Relaxed point defects in Mg4TeSe2S (P-4m2)

Each is one defect in a periodic cell, named by the atoms that it adds and removes. Nearby atoms may have rearranged, and its site needn't be the most stable one. Unless it was free, the lattice is the bulk crystal's, which may come from another functional.

Sb in place of one Te atom (Mg24S6SbSe12Te5, charge +1), relaxed in r2SCAN+rVV10:
48
Lattice="-8.5189 4.2595 0 -8.5189 -8.5189 0 4.2595 0 11.7938" pbc="T T T"
Te -3.529 0.028 0.1
Sb -0.538 0 0.182
Mg -12.867 -2.121 1.705
Mg -8.505 -2.134 1.715
Mg -8.623 -6.287 1.829
Mg -4.146 -2.202 1.783
Mg -8.507 2.04 1.803
Mg -4.231 2.194 1.825
Se -10.692 -2.137 3.101
Se -6.343 -2.129 3.108
Se -6.441 -6.369 3.203
Se -6.367 2.107 3.238
Se -10.697 -6.328 3.343
Se -2.08 -2.205 3.271
Mg -14.913 -4.246 4.639
Mg -6.397 -4.214 4.612
Mg -10.658 -0.082 4.64
Mg -6.379 -0.061 4.628
Mg -2.109 -0.039 4.64
Mg -10.689 -4.155 4.683
S -8.53 -4.168 5.877
S -4.269 -4.214 5.873
S -8.519 -0.08 5.87
S -4.245 -0.086 5.872
S 0.008 -0.009 5.922
S -12.814 -4.218 5.972
Mg -8.559 -6.323 7.049
Mg -4.232 2.055 7.045
Mg -4.297 -6.287 7.141
Mg 0.003 -2.205 7.082
Mg -4.249 -2.149 7.228
Mg -8.517 -2.118 7.251
Se -6.464 -6.247 8.517
Se -6.354 1.99 8.482
Se -10.723 -2.095 8.623
Se -2.053 -2.15 8.616
Se -2.136 2.13 8.551
Se -6.383 -2.135 8.682
Mg 2.329 -0.003 9.499
Mg -11.013 -4.26 9.939
Mg -1.856 0.006 9.944
Mg -2.159 -4.251 10.121
Mg -6.632 -4.235 10.147
Mg -6.185 -0.015 10.124
Te -8.943 -4.3 11.79
Te -4.393 -4.251 11.773
Te -8.432 0.01 11.752
Te -3.901 0.002 11.772

Sb in place of one Te atom (Mg24S6SbSe12Te5, charge +3), loosely relaxed in r2SCAN+rVV10:
48
Lattice="-8.5189 4.2595 0 -8.5189 -8.5189 0 4.2595 0 11.7938" pbc="T T T"
Te -13.263 -4.273 0.008
Mg -12.867 -2.089 1.692
Mg -4.083 -2.103 1.733
Mg -8.496 -1.992 1.829
Mg -4.201 2.235 1.829
Mg -8.38 2.092 1.926
Mg -8.564 -6.295 2.457
Se -6.295 -2.12 3.039
Se -10.69 -2.173 3.059
Se -2.019 -2.128 3.188
Se -6.283 2.117 3.28
Se -6.279 -6.4 3.385
Se -10.801 -6.37 3.51
Mg -6.31 -4.151 4.642
Mg -6.354 -0.082 4.628
Mg -10.607 -0.049 4.559
Mg -10.723 -4.119 4.744
Mg -14.866 -4.304 4.774
Mg -2.142 -0.112 4.755
S -4.176 -4.154 5.835
S -8.504 -4.149 5.789
S -8.499 -0.078 5.822
S -4.275 -0.15 5.927
S 0.009 -0.062 5.96
S -12.794 -4.232 6.083
Mg -8.576 -6.313 6.944
Mg -4.267 -6.232 7.077
Mg -0.024 -2.265 7.124
Mg -4.232 2.007 7.052
Mg -8.441 -2.116 7.188
Mg -4.243 -2.182 7.292
Se -6.475 -6.165 8.372
Se -10.66 -2.09 8.507
Se -6.357 1.965 8.49
Se -2.11 2.085 8.505
Se -2.077 -2.197 8.707
Se -6.375 -2.178 8.752
Mg 2.154 0.049 9.24
Mg -10.843 -4.258 9.742
Mg -1.979 0.004 9.925
Mg -2.148 -4.367 10.076
Mg -6.781 -4.301 10.093
Mg -6.339 -0.02 10.116
Te -4.494 -4.983 11.745
Sb -4.788 -7.94 11.778
Te -0.018 -4.193 11.788
Te -4.041 0.104 11.774
Te 0.831 0.158 11.789

Sb in place of one Te atom (Mg24S6SbSe12Te5, charge +2, atomic moments summing to 0.5 μB), relaxed in r2SCAN+rVV10:
48
Lattice="-8.5189 4.2595 0 -8.5189 -8.5189 0 4.2595 0 11.7938" pbc="T T T"
Te -8.665 -4.386 0
Te -13.209 -4.325 0.003
Te -3.471 0.029 0.057
Sb -0.564 0.065 0.07
Mg -12.861 -2.131 1.703
Mg -8.524 -2.149 1.711
Mg -4.141 -2.2 1.796
Mg -4.203 2.185 1.839
Mg -8.45 2.075 1.93
Mg -8.585 -6.278 2.035
Se -10.694 -2.147 3.089
Se -6.353 -2.114 3.072
Se -6.384 -6.384 3.264
Se -2.07 -2.171 3.262
Se -6.312 2.11 3.277
Se -10.709 -6.353 3.396
Mg -6.379 -4.182 4.613
Mg -10.646 -0.078 4.614
Mg -6.378 -0.079 4.64
Mg -14.888 -4.257 4.7
Mg -10.692 -4.142 4.698
Mg -2.118 -0.057 4.701
S -4.247 -4.192 5.848
S -8.522 -4.156 5.852
S -8.523 -0.078 5.854
S -4.258 -0.11 5.891
S 0.016 -0.025 5.94
S -12.796 -4.215 6.009
Mg -8.548 -6.313 7.008
Mg -4.237 2.043 7.029
Mg -4.281 -6.259 7.119
Mg -0.021 -2.224 7.089
Mg -4.254 -2.165 7.244
Mg -8.5 -2.113 7.229
Se -6.458 -6.204 8.475
Se -6.364 1.967 8.458
Se -2.126 2.115 8.509
Se -2.071 -2.163 8.646
Se -10.704 -2.073 8.595
Se -6.386 -2.15 8.697
Mg 2.229 0.009 9.349
Mg -10.889 -4.259 9.83
Mg -1.966 0.013 9.91
Mg -2.157 -4.271 10.123
Mg -6.656 -4.245 10.144
Mg -6.267 -0.019 10.099
Te -8.465 0.018 11.774
Te -3.996 0.091 11.78

Sb in place of one Te atom (Mg48S12SbSe24Te11, charge -1), relaxed in r2SCAN+rVV10:
96
Lattice="-8.5189 0 11.7938 -4.2595 8.5189 -11.7938 -4.2595 -8.5189 -11.7938" pbc="T T T"
Mg -10.641 0.001 -18.987
S -12.767 0.001 -17.7
S -8.516 0.001 -17.696
Mg -8.513 -2.129 -16.432
Mg -8.513 2.131 -16.432
Se -10.637 -2.131 -14.988
Se -6.39 -2.134 -14.981
Se -10.636 2.133 -14.988
Se -6.39 2.136 -14.981
Mg -6.375 -4.278 -13.523
Mg -14.971 0.001 -13.478
Mg -10.634 0.001 -13.526
Mg -6.378 0.001 -13.534
Mg -6.375 4.28 -13.522
Sb -4.259 -8.517 -11.79
Te -8.516 -4.264 -11.791
Te -4.26 -4.228 -11.787
Te -12.743 0.001 -11.798
Te -8.496 0.001 -11.793
Te -4.261 0.002 -11.791
Te -4.26 4.232 -11.786
Te -8.515 4.265 -11.791
Mg -8.502 -6.406 -10.064
Mg -4.258 -6.45 -10.106
Mg -12.798 -2.115 -10.064
Mg -8.523 -2.134 -10.061
Mg -4.257 -2.122 -10.056
Mg -12.798 2.117 -10.064
Mg -8.523 2.135 -10.061
Mg -4.257 2.125 -10.056
Mg -8.502 6.407 -10.064
Mg -4.258 6.454 -10.105
Se -6.395 -6.367 -8.588
Se -14.901 -2.154 -8.581
Se -10.654 -2.133 -8.603
Se -6.393 -2.121 -8.602
Se -10.654 2.134 -8.604
Se -6.393 2.123 -8.602
Se -14.902 2.157 -8.582
Se -6.395 6.37 -8.588
Mg -10.65 -4.263 -7.161
Mg -6.393 -4.256 -7.167
Mg -14.91 0.002 -7.192
Mg -10.656 0.001 -7.169
Mg -6.396 0.001 -7.164
Mg -10.65 4.264 -7.161
Mg -6.392 4.258 -7.167
S -12.772 -4.269 -5.885
S -4.266 -4.254 -5.897
S -8.519 -4.247 -5.897
S -12.782 0.001 -5.896
S -8.526 0.001 -5.895
S -4.267 0.001 -5.903
S -8.519 4.249 -5.897
S -12.772 4.27 -5.885
S -4.266 4.256 -5.898
Mg -8.51 -6.387 -4.638
Mg -12.783 -2.132 -4.632
Mg -8.529 -2.128 -4.624
Mg -4.264 -2.129 -4.628
Mg -12.783 2.134 -4.631
Mg -8.529 2.13 -4.624
Mg -4.264 2.131 -4.629
Mg -8.51 6.388 -4.638
Se -10.619 -6.386 -3.208
Se -10.656 -2.132 -3.186
Se -6.4 -2.13 -3.192
Se -2.151 -2.133 -3.207
Se -10.656 2.133 -3.186
Se -6.4 2.132 -3.192
Se -2.151 2.135 -3.207
Se -10.62 6.387 -3.208
Mg -10.665 -4.279 -1.732
Mg -6.388 -4.26 -1.728
Mg -10.662 0.001 -1.737
Mg -6.411 0.001 -1.73
Mg -2.065 0.001 -1.685
Mg -10.665 4.281 -1.732
Mg -6.388 4.261 -1.728
Te -8.523 -4.263 -0.003
Te -8.547 0.001 0.005
Te -4.295 0.001 -0.011
Te -8.524 4.264 -0.003
Mg -8.518 -2.136 1.732
Mg -8.518 2.137 1.732
Se -10.644 -2.121 3.198
Se -6.386 -2.128 3.189
Se -10.644 2.123 3.198
Se -6.386 2.129 3.189
Mg -10.644 -4.252 4.641
Mg -10.643 0.001 4.642
Mg -6.386 0.001 4.634
Mg -10.644 4.254 4.641
S -8.514 0.001 5.905
Mg -8.515 -2.122 7.196
Mg -8.515 2.124 7.197

Sb in place of one Te atom (Mg48S12SbSe24Te11, atomic moments summing to 0.5 μB), relaxed in r2SCAN+rVV10:
96
Lattice="-8.5189 0 11.7938 -4.2595 8.5189 -11.7938 -4.2595 -8.5189 -11.7938" pbc="T T T"
Mg -10.662 0.001 -18.879
S -12.792 0.001 -17.636
S -8.507 0.001 -17.641
Mg -8.506 -2.135 -16.378
Mg -8.506 2.138 -16.378
Se -10.64 -2.133 -14.952
Se -10.64 2.135 -14.952
Se -6.376 -2.139 -14.93
Se -6.376 2.142 -14.93
Mg -6.392 -4.285 -13.491
Mg -14.86 0.002 -13.542
Mg -10.626 0.001 -13.499
Mg -6.378 0.002 -13.496
Mg -6.392 4.288 -13.491
Te -8.515 -4.26 -11.755
Te -12.745 0.001 -11.771
Te -8.498 0.001 -11.762
Te -8.515 4.262 -11.755
Te -4.263 -4.413 -11.736
Te -4.263 0.002 -11.74
Te -4.263 4.415 -11.736
Mg -8.523 -6.402 -10.035
Mg -4.26 -2.185 -10.042
Mg -12.775 -2.117 -10.036
Mg -8.521 -2.128 -10.029
Mg -12.775 2.119 -10.036
Mg -8.521 2.13 -10.029
Mg -4.26 2.188 -10.042
Mg -8.524 6.405 -10.035
Mg -4.259 -6.536 -9.911
Mg -4.26 6.54 -9.911
Se -10.649 -2.125 -8.574
Se -6.384 -2.132 -8.584
Se -10.649 2.128 -8.573
Se -6.384 2.135 -8.583
Se -6.418 -6.403 -8.537
Se -14.88 -2.116 -8.536
Se -14.879 2.119 -8.536
Se -6.418 6.405 -8.537
Mg -10.649 -4.257 -7.137
Mg -6.394 -4.254 -7.135
Mg -14.878 0.001 -7.089
Mg -10.646 0.001 -7.132
Mg -6.394 0.001 -7.143
Mg -10.65 4.26 -7.136
Mg -6.395 4.256 -7.135
S -12.774 -4.259 -5.863
S -4.265 -4.268 -5.877
S -8.519 -4.242 -5.872
S -8.519 0.001 -5.859
S -4.27 0.001 -5.874
S -8.519 4.245 -5.871
S -12.774 4.262 -5.863
S -4.265 4.27 -5.877
S -12.754 0.001 -5.828
Mg -8.507 -6.371 -4.608
Mg -12.77 -2.139 -4.583
Mg -8.531 -2.128 -4.587
Mg -4.279 -2.136 -4.616
Mg -12.77 2.142 -4.583
Mg -8.531 2.13 -4.587
Mg -4.279 2.139 -4.616
Mg -8.507 6.373 -4.608
Se -10.629 -6.371 -3.189
Se -6.397 -2.132 -3.158
Se -2.156 -2.143 -3.195
Se -6.397 2.134 -3.158
Se -2.156 2.146 -3.195
Se -10.63 6.374 -3.189
Se -10.653 -2.139 -3.129
Se -10.653 2.142 -3.129
Mg -10.65 -4.284 -1.693
Mg -6.39 -4.257 -1.696
Mg -10.661 0.001 -1.696
Mg -6.418 0.001 -1.706
Mg -2.182 0.002 -1.749
Mg -10.65 4.287 -1.694
Mg -6.39 4.259 -1.696
Te -8.523 -4.258 0.038
Te -8.541 0.001 0.036
Te -4.298 0.002 0.02
Te -8.524 4.26 0.038
Mg -8.518 -2.128 1.768
Mg -8.518 2.131 1.768
Se -10.658 -2.135 3.214
Se -6.389 -2.126 3.223
Se -10.657 2.138 3.214
Se -6.389 2.129 3.223
Mg -10.644 -4.254 4.669
Mg -10.658 0.001 4.653
Mg -6.394 0.001 4.668
Mg -10.644 4.257 4.669
S -8.53 0.002 5.925
Mg -8.52 -2.125 7.2
Mg -8.521 2.128 7.199
Sb -8.52 0.002 11.688

Si in place of one Te atom (Mg24S6Se12SiTe5, charge +2), relaxed in r2SCAN+rVV10:
48
Lattice="-8.5189 4.2595 0 -8.5189 -8.5189 0 4.2595 0 11.7938" pbc="T T T"
Si -9.079 -7.946 0.003
Te -8.351 0.1 0.032
Te -3.242 0.188 0.058
Mg -8.498 -2.203 1.708
Mg -12.858 -2.103 1.669
Mg -4.066 -2.075 1.725
Mg -4.175 2.252 1.829
Mg -8.423 2.364 1.768
Mg -8.565 -6.633 2.333
Se -10.667 -2.176 3.038
Se -6.312 -2.121 3.011
Se -1.999 -2.131 3.184
Se -6.332 2.147 3.209
Se -6.297 -6.414 3.346
Se -10.761 -6.375 3.505
Mg -10.571 -0.053 4.535
Mg -6.336 -4.17 4.604
Mg -6.413 -0.054 4.57
Mg -10.674 -4.128 4.714
Mg -2.182 -0.112 4.739
Mg -14.864 -4.303 4.758
S -4.177 -4.17 5.789
S -8.489 -4.149 5.829
S -8.503 -0.067 5.871
S -4.325 -0.129 5.903
S -0.019 -0.044 5.932
S -12.769 -4.238 6.025
Mg -8.602 -6.32 6.994
Mg -4.251 -6.248 7.053
Mg -0.025 -2.219 7.143
Mg -4.235 2.027 7.056
Mg -4.272 -2.189 7.242
Mg -8.457 -2.125 7.235
Se -6.455 -6.212 8.349
Se -10.684 -2.129 8.54
Se -6.355 2.015 8.506
Se -2.151 2.158 8.566
Se -2.117 -2.198 8.689
Se -6.362 -2.18 8.763
Mg 2.354 0.072 9.401
Mg -2.142 0.018 9.891
Mg -11.088 -4.211 9.955
Mg -2.208 -4.383 10.085
Mg -6.714 -4.35 10.082
Mg -6.341 0.002 10.116
Te -4.489 -5.058 11.758
Te -8.947 -4.278 11.766
Te -0.04 -4.171 11.772

Si in place of one Te atom (Mg24S6Se12SiTe5, charge +1, atomic moments summing to 0.4 μB), relaxed in r2SCAN+rVV10:
48
Lattice="-8.5189 4.2595 0 -8.5189 -8.5189 0 4.2595 0 11.7938" pbc="T T T"
Te -8.661 -4.373 0.022
Te -8.231 0.109 0.003
Te -3.382 0.039 0.062
Si -0.655 0.033 0.063
Mg -12.868 -2.153 1.693
Mg -8.512 -2.135 1.682
Mg -4.12 -2.168 1.763
Mg -4.202 2.181 1.815
Mg -8.475 2.265 1.787
Mg -8.613 -6.485 1.861
Se -10.688 -2.142 3.083
Se -6.34 -2.112 3.068
Se -6.429 -6.4 3.216
Se -2.048 -2.172 3.24
Se -6.349 2.124 3.231
Se -10.687 -6.356 3.356
Mg -6.392 -4.206 4.584
Mg -10.634 -0.066 4.599
Mg -6.402 -0.056 4.616
Mg -14.897 -4.258 4.682
Mg -10.671 -4.16 4.669
Mg -2.126 -0.052 4.668
S -4.248 -4.197 5.835
S -8.519 -4.164 5.864
S -8.53 -0.08 5.883
S -4.267 -0.097 5.874
S -0.002 -0.016 5.936
S -12.787 -4.225 5.982
Mg -8.571 -6.317 7.054
Mg -4.266 -6.269 7.116
Mg -0.019 -2.206 7.11
Mg -4.219 2.04 7.056
Mg -4.259 -2.157 7.234
Mg -8.526 -2.13 7.265
Se -6.445 -6.23 8.469
Se -6.358 1.994 8.469
Se -10.728 -2.124 8.645
Se -2.139 2.147 8.577
Se -6.384 -2.142 8.702
Se -2.079 -2.149 8.657
Mg 2.436 0.018 9.447
Mg -11.153 -4.267 10.021
Mg -1.887 0.024 9.972
Mg -6.631 -4.262 10.143
Mg -2.181 -4.28 10.128
Mg -6.234 0 10.113
Te -8.945 -4.326 11.769
Te -8.464 0.012 11.768

Si in place of one Te atom (Mg48S12Se24SiTe11, charge -2), relaxed in r2SCAN+rVV10:
96
Lattice="-8.5189 0 11.7938 -4.2595 8.5189 -11.7938 -4.2595 -8.5189 -11.7938" pbc="T T T"
Si -8.515 0.002 -23.573
Mg -10.635 0.002 -19.019
S -12.758 0.001 -17.706
S -8.514 0.002 -17.703
Mg -8.511 -2.128 -16.438
Mg -8.511 2.131 -16.437
Se -10.632 -2.13 -14.984
Se -6.392 -2.137 -14.976
Se -10.632 2.132 -14.984
Se -6.391 2.141 -14.975
Mg -6.357 -4.298 -13.517
Mg -10.643 0.001 -13.517
Mg -6.378 0.002 -13.533
Mg -6.356 4.302 -13.516
Mg -15.131 0 -13.341
Te -8.513 -4.267 -11.791
Te -4.256 -4.235 -11.768
Te -12.753 0 -11.813
Te -8.5 0.001 -11.79
Te -4.264 0.002 -11.781
Te -4.256 4.239 -11.766
Te -8.513 4.269 -11.791
Mg -4.256 -6.601 -10.239
Mg -4.253 6.606 -10.238
Mg -8.48 -6.424 -10.068
Mg -12.821 -2.1 -10.066
Mg -8.526 -2.137 -10.062
Mg -4.255 -2.135 -10.06
Mg -12.823 2.102 -10.067
Mg -8.527 2.139 -10.063
Mg -4.255 2.14 -10.059
Mg -8.479 6.426 -10.068
Se -6.372 -6.365 -8.609
Se -14.922 -2.158 -8.595
Se -10.659 -2.136 -8.608
Se -6.394 -2.121 -8.604
Se -10.66 2.138 -8.608
Se -6.394 2.124 -8.604
Se -14.923 2.16 -8.596
Se -6.371 6.368 -8.609
Mg -10.653 -4.268 -7.158
Mg -6.389 -4.269 -7.176
Mg -14.915 0.002 -7.223
Mg -10.663 0.001 -7.175
Mg -6.398 0.001 -7.162
Mg -10.653 4.269 -7.159
Mg -6.389 4.272 -7.176
S -12.772 -4.276 -5.879
S -8.517 -4.249 -5.897
S -4.265 -4.248 -5.895
S -12.786 0.001 -5.897
S -8.532 0.001 -5.893
S -4.27 0.001 -5.898
S -12.772 4.278 -5.879
S -8.517 4.251 -5.897
S -4.265 4.251 -5.895
Mg -8.517 -6.394 -4.628
Mg -12.787 -2.135 -4.633
Mg -8.533 -2.132 -4.621
Mg -4.251 -2.127 -4.61
Mg -12.787 2.138 -4.633
Mg -8.533 2.135 -4.621
Mg -4.251 2.13 -4.61
Mg -8.517 6.396 -4.628
Se -10.613 -6.409 -3.186
Se -10.659 -2.134 -3.181
Se -6.404 -2.126 -3.186
Se -2.148 -2.107 -3.182
Se -10.659 2.136 -3.181
Se -6.404 2.129 -3.185
Se -2.148 2.111 -3.183
Se -10.613 6.41 -3.186
Mg -10.681 -4.301 -1.729
Mg -6.387 -4.26 -1.724
Mg -10.669 0.001 -1.736
Mg -6.402 0.001 -1.717
Mg -10.681 4.302 -1.728
Mg -6.387 4.263 -1.725
Mg -1.901 0.002 -1.544
Te -8.524 -4.265 -0.003
Te -8.546 0.001 0.004
Te -4.286 0.001 -0.03
Te -8.524 4.267 -0.002
Mg -8.515 -2.137 1.732
Mg -8.515 2.139 1.732
Se -10.644 -2.118 3.199
Se -6.381 -2.127 3.182
Se -10.644 2.12 3.199
Se -6.381 2.129 3.183
Mg -10.644 -4.26 4.635
Mg -6.384 0.001 4.638
Mg -10.643 4.262 4.636
Mg -10.636 0.001 4.654
S -8.508 0.001 5.915
Mg -8.51 -2.117 7.231
Mg -8.51 2.119 7.231

Si in place of one Te atom (Mg48S12Se24SiTe11, atomic moments summing to 0.8 μB), relaxed in r2SCAN+rVV10:
96
Lattice="-8.5189 0 11.7938 -4.2595 8.5189 -11.7938 -4.2595 -8.5189 -11.7938" pbc="T T T"
Mg -10.671 0.004 -18.903
S -8.526 0.005 -17.651
Mg -8.533 -2.13 -16.39
Mg -8.53 2.136 -16.382
Se -10.677 -2.128 -14.965
Se -6.391 -2.136 -14.954
Se -10.676 2.129 -14.961
Se -6.386 2.144 -14.95
Mg -15.14 -0.001 -13.633
Mg -6.393 -4.281 -13.518
Mg -10.775 0 -13.498
Mg -6.419 0.003 -13.507
Mg -6.382 4.287 -13.507
Te -8.529 -4.26 -11.79
Te -12.994 -0.004 -11.832
Te -8.592 0.003 -11.809
Te -4.268 -0.001 -11.776
Te -8.525 4.267 -11.787
Te -4.284 -4.426 -11.743
Te -4.275 4.421 -11.739
Mg -8.497 -6.402 -10.071
Mg -4.274 -2.193 -10.084
Mg -12.812 -2.111 -10.064
Mg -8.534 -2.123 -10.068
Mg -12.817 2.108 -10.068
Mg -8.533 2.128 -10.066
Mg -4.27 2.187 -10.078
Mg -8.49 6.412 -10.071
Mg -4.276 -6.592 -9.965
Mg -4.266 6.596 -9.965
Se -6.417 -6.395 -8.551
Se -14.904 -2.11 -8.557
Se -10.667 -2.111 -8.624
Se -6.399 -2.133 -8.618
Se -14.91 2.113 -8.562
Se -10.67 2.112 -8.627
Se -6.398 2.13 -8.615
Se -6.41 6.403 -8.552
Mg -10.643 -4.244 -7.185
Mg -6.399 -4.247 -7.151
Mg -10.653 0.002 -7.158
Mg -6.402 -0.003 -7.174
Mg -10.645 4.247 -7.191
Mg -6.399 4.252 -7.159
Mg -14.898 0.004 -7.105
S -4.272 -4.263 -5.881
S -12.777 -4.232 -5.925
S -8.529 -4.236 -5.886
S -12.763 0.004 -5.857
S -8.524 -0.001 -5.884
S -4.273 -0.003 -5.905
S -12.778 4.235 -5.929
S -8.53 4.239 -5.893
S -4.274 4.266 -5.886
Mg -8.532 -6.374 -4.625
Mg -12.779 -2.131 -4.608
Mg -8.528 -2.121 -4.592
Mg -4.27 -2.127 -4.626
Mg -12.777 2.138 -4.606
Mg -8.527 2.122 -4.599
Mg -4.274 2.127 -4.637
Mg -8.533 6.375 -4.629
Se -10.681 -6.366 -3.227
Se -6.384 -2.12 -3.166
Se -2.118 -2.149 -3.232
Se -6.384 2.121 -3.172
Se -2.124 2.153 -3.24
Se -10.678 6.362 -3.225
Se -10.661 -2.135 -3.146
Se -10.656 2.137 -3.148
Mg -1.91 0.005 -1.844
Mg -10.687 -4.281 -1.711
Mg -6.404 -4.255 -1.72
Mg -10.626 0.001 -1.7
Mg -6.28 0.002 -1.696
Mg -10.68 4.279 -1.709
Mg -6.406 4.256 -1.726
Te -8.54 -4.266 0.005
Te -8.452 -0.001 0.007
Te -4.052 0.005 -0.038
Si -0.01 0.003 0.002
Te -8.537 4.262 0.009
Mg -8.516 -2.137 1.737
Mg -8.516 2.132 1.741
Se -10.663 -2.141 3.174
Se -6.371 -2.127 3.174
Se -10.661 2.138 3.181
Se -6.373 2.129 3.179
Mg -10.667 -4.262 4.632
Mg -10.67 -0.004 4.606
Mg -6.389 -0.001 4.62
Mg -10.665 4.264 4.635
S -8.532 -0.003 5.871
S -4.287 0.001 5.928
Mg -8.525 -2.155 7.109
Mg -8.526 2.153 7.106

Si in place of one Te atom (Mg48S12Se24SiTe11, charge -1, atomic moments summing to 0.4 μB), relaxed in r2SCAN+rVV10:
96
Lattice="-8.5189 0 11.7938 -4.2595 8.5189 -11.7938 -4.2595 -8.5189 -11.7938" pbc="T T T"
Mg -10.657 -0.001 -18.93
S -12.782 0 -17.666
S -8.509 0 -17.66
Mg -8.503 -2.136 -16.401
Mg -8.505 2.137 -16.404
Se -10.634 -2.133 -14.97
Se -10.635 2.134 -14.971
Se -6.378 -2.139 -14.943
Se -6.381 2.145 -14.944
Mg -6.363 -4.295 -13.492
Mg -10.637 0.001 -13.508
Mg -6.373 0.003 -13.507
Mg -6.371 4.303 -13.495
Mg -15.016 -0.007 -13.431
Te -8.514 -4.261 -11.769
Te -12.747 0 -11.785
Te -8.496 0.001 -11.774
Te -4.263 0.002 -11.752
Te -8.515 4.263 -11.768
Te -4.258 -4.419 -11.721
Te -4.268 4.424 -11.722
Mg -4.263 -6.732 -10.065
Mg -4.257 -2.201 -10.074
Mg -4.262 2.205 -10.074
Mg -4.249 6.735 -10.064
Mg -8.505 -6.412 -10.047
Mg -12.79 -2.11 -10.048
Mg -8.521 -2.133 -10.043
Mg -12.794 2.109 -10.046
Mg -8.526 2.135 -10.042
Mg -8.502 6.414 -10.046
Se -6.392 -6.402 -8.573
Se -14.9 -2.12 -8.567
Se -10.65 -2.131 -8.581
Se -6.384 -2.13 -8.596
Se -14.907 2.12 -8.57
Se -10.654 2.132 -8.579
Se -6.387 2.134 -8.596
Se -6.386 6.403 -8.576
Mg -6.385 -4.27 -7.165
Mg -6.389 0.003 -7.16
Mg -6.385 4.273 -7.164
Mg -10.65 -4.264 -7.143
Mg -14.887 0.001 -7.138
Mg -10.648 0 -7.147
Mg -10.651 4.266 -7.141
S -12.779 -4.263 -5.876
S -8.513 -4.251 -5.887
S -4.264 -4.258 -5.886
S -12.762 0.001 -5.856
S -8.517 0.001 -5.874
S -4.27 0.002 -5.888
S -12.781 4.264 -5.876
S -8.512 4.252 -5.886
S -4.264 4.261 -5.885
Mg -8.517 -6.384 -4.612
Mg -12.778 -2.139 -4.604
Mg -8.532 -2.134 -4.604
Mg -4.261 -2.129 -4.613
Mg -12.78 2.14 -4.603
Mg -8.533 2.135 -4.602
Mg -4.263 2.133 -4.611
Mg -8.517 6.384 -4.611
Se -10.625 -6.391 -3.188
Se -10.657 -2.142 -3.15
Se -6.401 -2.131 -3.177
Se -2.156 -2.122 -3.186
Se -6.402 2.133 -3.175
Se -2.155 2.134 -3.189
Se -10.628 6.386 -3.192
Se -10.659 2.142 -3.149
Mg -10.673 -4.3 -1.7
Mg -6.388 -4.259 -1.709
Mg -10.668 0 -1.712
Mg -6.405 0.001 -1.714
Mg -10.68 4.299 -1.698
Mg -6.388 4.261 -1.707
Mg -2.025 0.01 -1.635
Te -8.524 -4.262 0.021
Te -8.543 0.001 0.02
Te -4.293 0.001 0.005
Te -8.525 4.263 0.018
Mg -8.515 -2.135 1.752
Mg -8.518 2.137 1.75
Se -10.655 -2.131 3.199
Se -6.385 -2.128 3.209
Se -10.657 2.135 3.198
Se -6.387 2.129 3.207
Mg -10.651 -4.266 4.639
Mg -10.656 0.002 4.64
Mg -10.651 4.266 4.641
Mg -6.394 0.001 4.656
S -8.53 0.002 5.911
Mg -8.524 -2.12 7.211
Mg -8.519 2.124 7.213
Si -8.52 0.001 11.665

P in place of one Se atom (Mg24PS6Se11Te6, charge +1), relaxed in r2SCAN+rVV10:
48
Lattice="-8.5189 4.2595 0 -8.5189 -8.5189 0 4.2595 0 11.7938" pbc="T T T"
Te -8.629 -4.337 0.009
Te -13.472 -3.777 0.921
Mg -4.203 -1.826 1.641
Mg -8.545 -6.547 1.664
Mg -8.409 -2.159 1.71
Mg -8.54 1.997 1.761
Mg -12.49 -1.465 1.966
Mg -4.35 2.226 2.024
P -6.259 -6.725 2.778
Se -6.28 -2.178 3.14
Se -10.614 -6.425 3.198
Se -2.158 -2.154 3.19
Se -10.439 -2.067 3.277
Se -6.505 1.969 3.326
Mg -6.247 -4.389 4.426
Mg -14.889 -4.305 4.567
Mg -10.591 -4.281 4.577
Mg -2.098 -0.033 4.639
Mg -6.375 -0.133 4.728
Mg -10.555 0.037 4.711
S -8.385 -4.342 5.738
S -12.726 -4.284 5.822
S -4.231 -4.334 5.863
S -4.213 -0.014 5.928
S 0.029 -0.003 5.887
S -8.488 -0.057 5.998
Mg -4.188 -6.468 7.133
Mg -8.521 -6.39 7.11
Mg -8.519 -2.25 7.109
Mg -4.238 -2.164 7.119
Mg 0.026 -2.136 7.155
Mg -4.208 2.153 7.155
Se -6.369 -6.421 8.524
Se -6.403 -2.126 8.563
Se -2.13 -2.131 8.586
Se -6.363 2.149 8.555
Se -2.077 2.237 8.634
Se -10.609 -2.184 8.651
Mg -6.125 -4.28 9.785
Mg -6.375 0.034 10.002
Mg -2.161 0.041 9.998
Mg 2.015 -0.006 10
Mg -2.174 -4.261 10.05
Mg -10.796 -4.222 10.209
Te 0.007 -3.974 11.703
Te -4.267 -0.082 11.745
Te 4.044 -0.171 11.78
Te -0.063 0.395 11.759
